Relaxed crystal structures

PdPb2 (I4/mcm), relaxed in r2SCAN+rVV10:
{"group": "I4/mcm", "cell": {"a": 6.885, "c": 5.862}, "sites": [["Pd", "4a", 0, 0, 0.25], ["Pb", "8h", 0.1632, 0.6632, 0]]}

GeAs (I4mm), relaxed in r2SCAN+rVV10:
{"group": "I4mm", "cell": {"a": 3.685, "c": 5.926}, "sites": [["Ge", "2a", 0, 0, 0], ["As", "2a", 0, 0, 0.4192]]}

Ge9As (P3m1), relaxed in r2SCAN+rVV10:
{"group": "P3m1", "cell": {"a": 3.955, "c": 16.5}, "sites": [["Ge", "1a", 0, 0, 0], ["Ge", "1b", "1/3", "2/3", 0.0541], ["Ge", "1b", "1/3", "2/3", 0.2023], ["Ge", "1c", "2/3", "1/3", 0.2537], ["Ge", "1c", "2/3", "1/3", 0.4021], ["Ge", "1a", 0, 0, 0.4529], ["Ge", "1a", 0, 0, 0.6014], ["Ge", "1b", "1/3", "2/3", 0.6519], ["Ge", "1b", "1/3", "2/3", 0.8004], ["As", "1c", "2/3", "1/3", 0.8658]]}

Ge9As (P3m1), relaxed in PBEsol:
{"group": "P3m1", "cell": {"a": 3.964, "c": 16.457}, "sites": [["Ge", "1a", 0, 0, 0], ["Ge", "1b", "1/3", "2/3", 0.0566], ["Ge", "1b", "1/3", "2/3", 0.2055], ["Ge", "1c", "2/3", "1/3", 0.2576], ["Ge", "1c", "2/3", "1/3", 0.4068], ["Ge", "1a", 0, 0, 0.4581], ["Ge", "1a", 0, 0, 0.6075], ["Ge", "1b", "1/3", "2/3", 0.6585], ["Ge", "1b", "1/3", "2/3", 0.808], ["As", "1c", "2/3", "1/3", 0.8744]]}

Ge9As (R3m), relaxed in r2SCAN+rVV10:
{"group": "R3m", "cell": {"a": 4.069, "c": 48.281}, "sites": [["Ge", "3a", 0, 0, 0], ["Ge", "3a", 0, 0, 0.3486], ["Ge", "3a", 0, 0, 0.3995], ["Ge", "3a", 0, 0, 0.7492], ["Ge", "3a", 0, 0, 0.8001], ["Ge", "3a", 0, 0, 0.1498], ["Ge", "3a", 0, 0, 0.2008], ["Ge", "3a", 0, 0, 0.5503], ["Ge", "3a", 0, 0, 0.6013], ["As", "3a", 0, 0, 0.9492]]}

PdPbGe7As (P3m1), relaxed in r2SCAN+rVV10:
{"group": "P3m1", "cell": {"a": 3.92, "c": 17.163}, "sites": [["As", "1a", 0, 0, 0], ["Ge", "1b", "1/3", "2/3", 0.0634], ["Ge", "1b", "1/3", "2/3", 0.2058], ["Ge", "1c", "2/3", "1/3", 0.2548], ["Ge", "1c", "2/3", "1/3", 0.3978], ["Ge", "1a", 0, 0, 0.4477], ["Ge", "1a", 0, 0, 0.5919], ["Ge", "1b", "1/3", "2/3", 0.6523], ["Pd", "1c", "2/3", "1/3", 0.7366], ["Pb", "1b", "1/3", "2/3", 0.8325]]}

Pd5Pb4 (P-3m1), relaxed in r2SCAN+rVV10:
{"group": "P-3m1", "cell": {"a": 4.52, "c": 10.551}, "sites": [["Pd", "1a", 0, 0, 0], ["Pd", "2c", 0, 0, 0.2678], ["Pd", "2d", "2/3", "1/3", 0.094], ["Pb", "2d", "1/3", "2/3", 0.1742], ["Pb", "2d", "2/3", "1/3", 0.3931]]}

Pd4Pb5 (R3m), relaxed in r2SCAN+rVV10:
{"group": "R3m", "cell": {"a": 4.328, "c": 37.883}, "sites": [["Pd", "3a", 0, 0, 0.0342], ["Pd", "3a", 0, 0, 0.1067], ["Pd", "3a", 0, 0, 0.179], ["Pd", "3a", 0, 0, 0.2521], ["Pb", "3a", 0, 0, 0.3352], ["Pb", "3a", 0, 0, 0.7383], ["Pb", "3a", 0, 0, 0.4761], ["Pb", "3a", 0, 0, 0.8809], ["Pb", "3a", 0, 0, 0.6158]]}

Pd3Pb4 (P-3m1), relaxed in r2SCAN+rVV10:
{"group": "P-3m1", "cell": {"a": 3.946, "c": 12.107}, "sites": [["Pd", "1a", 0, 0, 0], ["Pd", "2c", 0, 0, 0.2594], ["Pb", "2d", "1/3", "2/3", 0.1313], ["Pb", "2d", "2/3", "1/3", 0.3952]]}

PdPb (P63/mmc), relaxed in r2SCAN+rVV10:
{"group": "P6_3/mmc", "cell": {"a": 4.238, "c": 5.559}, "sites": [["Pd", "2a", 0, 0, 0], ["Pb", "2c", "1/3", "2/3", 0.25]]}

Pd4Pb5 (R-3m), relaxed in r2SCAN:
{"group": "R-3m", "cell": {"a": 3.98, "c": 46.283}, "sites": [["Pb", "3a", 0, 0, 0], ["Pd", "6c", 0, 0, 0.369], ["Pb", "6c", 0, 0, 0.7363], ["Pd", "6c", 0, 0, 0.4369], ["Pb", "6c", 0, 0, 0.1388]]}

Pd2Pb2Ge (Cm), relaxed in r2SCAN:
{"group": "Cm", "cell": {"a": 19.349, "b": 3.53, "c": 6.323, "beta": 91.99}, "sites": [["Pd", "2a", 0.925, 0, 0.176], ["Pd", "2a", 0.4162, 0, 0.7961], ["Pd", "2a", 0.5589, 0, 0.691], ["Pd", "2a", 0.0672, 0, 0.3136], ["Ge", "2a", 0.9686, 0, 0.5654], ["Ge", "2a", 0.5149, 0, 0.0703], ["Pb", "2a", 0.1504, 0, 0.9358], ["Pb", "2a", 0.678, 0, 0.4439], ["Pb", "2a", 0.3335, 0, 0.4014], ["Pb", "2a", 0.8055, 0, 0.906]]}

Pd2Pb2Ge (Cmc21), relaxed in r2SCAN+rVV10:
{"group": "Cmc2_1", "cell": {"a": 3.53, "b": 19.206, "c": 6.244}, "sites": [["Pd", "4a", 0, 0.3266, 0.3056], ["Pd", "4a", 0, 0.1832, 0.1822], ["Ge", "4a", 0, 0.2266, 0.5692], ["Pb", "4a", 0, 0.4089, 0.9167], ["Pb", "4a", 0, 0.0622, 0.9251]]}

Pd2Pb2Ge (Cmc21), relaxed in r2SCAN:
{"group": "Cmc2_1", "cell": {"a": 3.544, "b": 19.371, "c": 6.29}, "sites": [["Pd", "4a", 0, 0.3258, 0.3056], ["Pd", "4a", 0, 0.1834, 0.1839], ["Ge", "4a", 0, 0.2269, 0.5697], ["Pb", "4a", 0, 0.4084, 0.9184], ["Pb", "4a", 0, 0.0636, 0.9262]]}

Pd2Pb2As (Cmc21), relaxed in r2SCAN+rVV10:
{"group": "Cmc2_1", "cell": {"a": 3.534, "b": 19.656, "c": 6.224}, "sites": [["Pd", "4a", 0, 0.3232, 0.3056], ["Pd", "4a", 0, 0.1818, 0.1783], ["As", "4a", 0, 0.2242, 0.5639], ["Pb", "4a", 0, 0.4089, 0.9106], ["Pb", "4a", 0, 0.0669, 0.9117]]}

Pd4Pb4GeAs (Cm), relaxed in r2SCAN+rVV10:
{"group": "Cm", "cell": {"a": 19.533, "b": 3.466, "c": 6.323, "beta": 95.26}, "sites": [["Pd", "2a", 0.3249, 0, 0.3056], ["Pd", "2a", 0.6766, 0, 0.7601], ["Pd", "2a", 0.1841, 0, 0.1404], ["Pd", "2a", 0.8198, 0, 0.6775], ["Ge", "2a", 0.2268, 0, 0.5344], ["As", "2a", 0.7765, 0, 0.0467], ["Pb", "2a", 0.4133, 0, 0.9363], ["Pb", "2a", 0.593, 0, 0.3522], ["Pb", "2a", 0.0663, 0, 0.853], ["Pb", "2a", 0.9363, 0, 0.4399]]}

Pd2Pb2Ge (Pnnm), relaxed in r2SCAN+rVV10:
{"group": "Pnnm", "cell": {"a": 19.05, "b": 6.417, "c": 3.441}, "sites": [["Pd", "4g", 0.3266, 0.551, 0], ["Pd", "4g", 0.182, 0.434, 0], ["Ge", "4g", 0.2268, 0.8102, 0], ["Pb", "4g", 0.4117, 0.1745, 0], ["Pb", "4g", 0.0626, 0.1832, 0]]}

Pd2Pb2Ge (I4/mmm), relaxed in r2SCAN+rVV10:
{"group": "I4/mmm", "cell": {"a": 3.209, "c": 19.867}, "sites": [["Ge", "2a", 0, 0, 0], ["Pd", "4e", 0, 0, 0.4286], ["Pb", "4e", 0, 0, 0.1716]]}
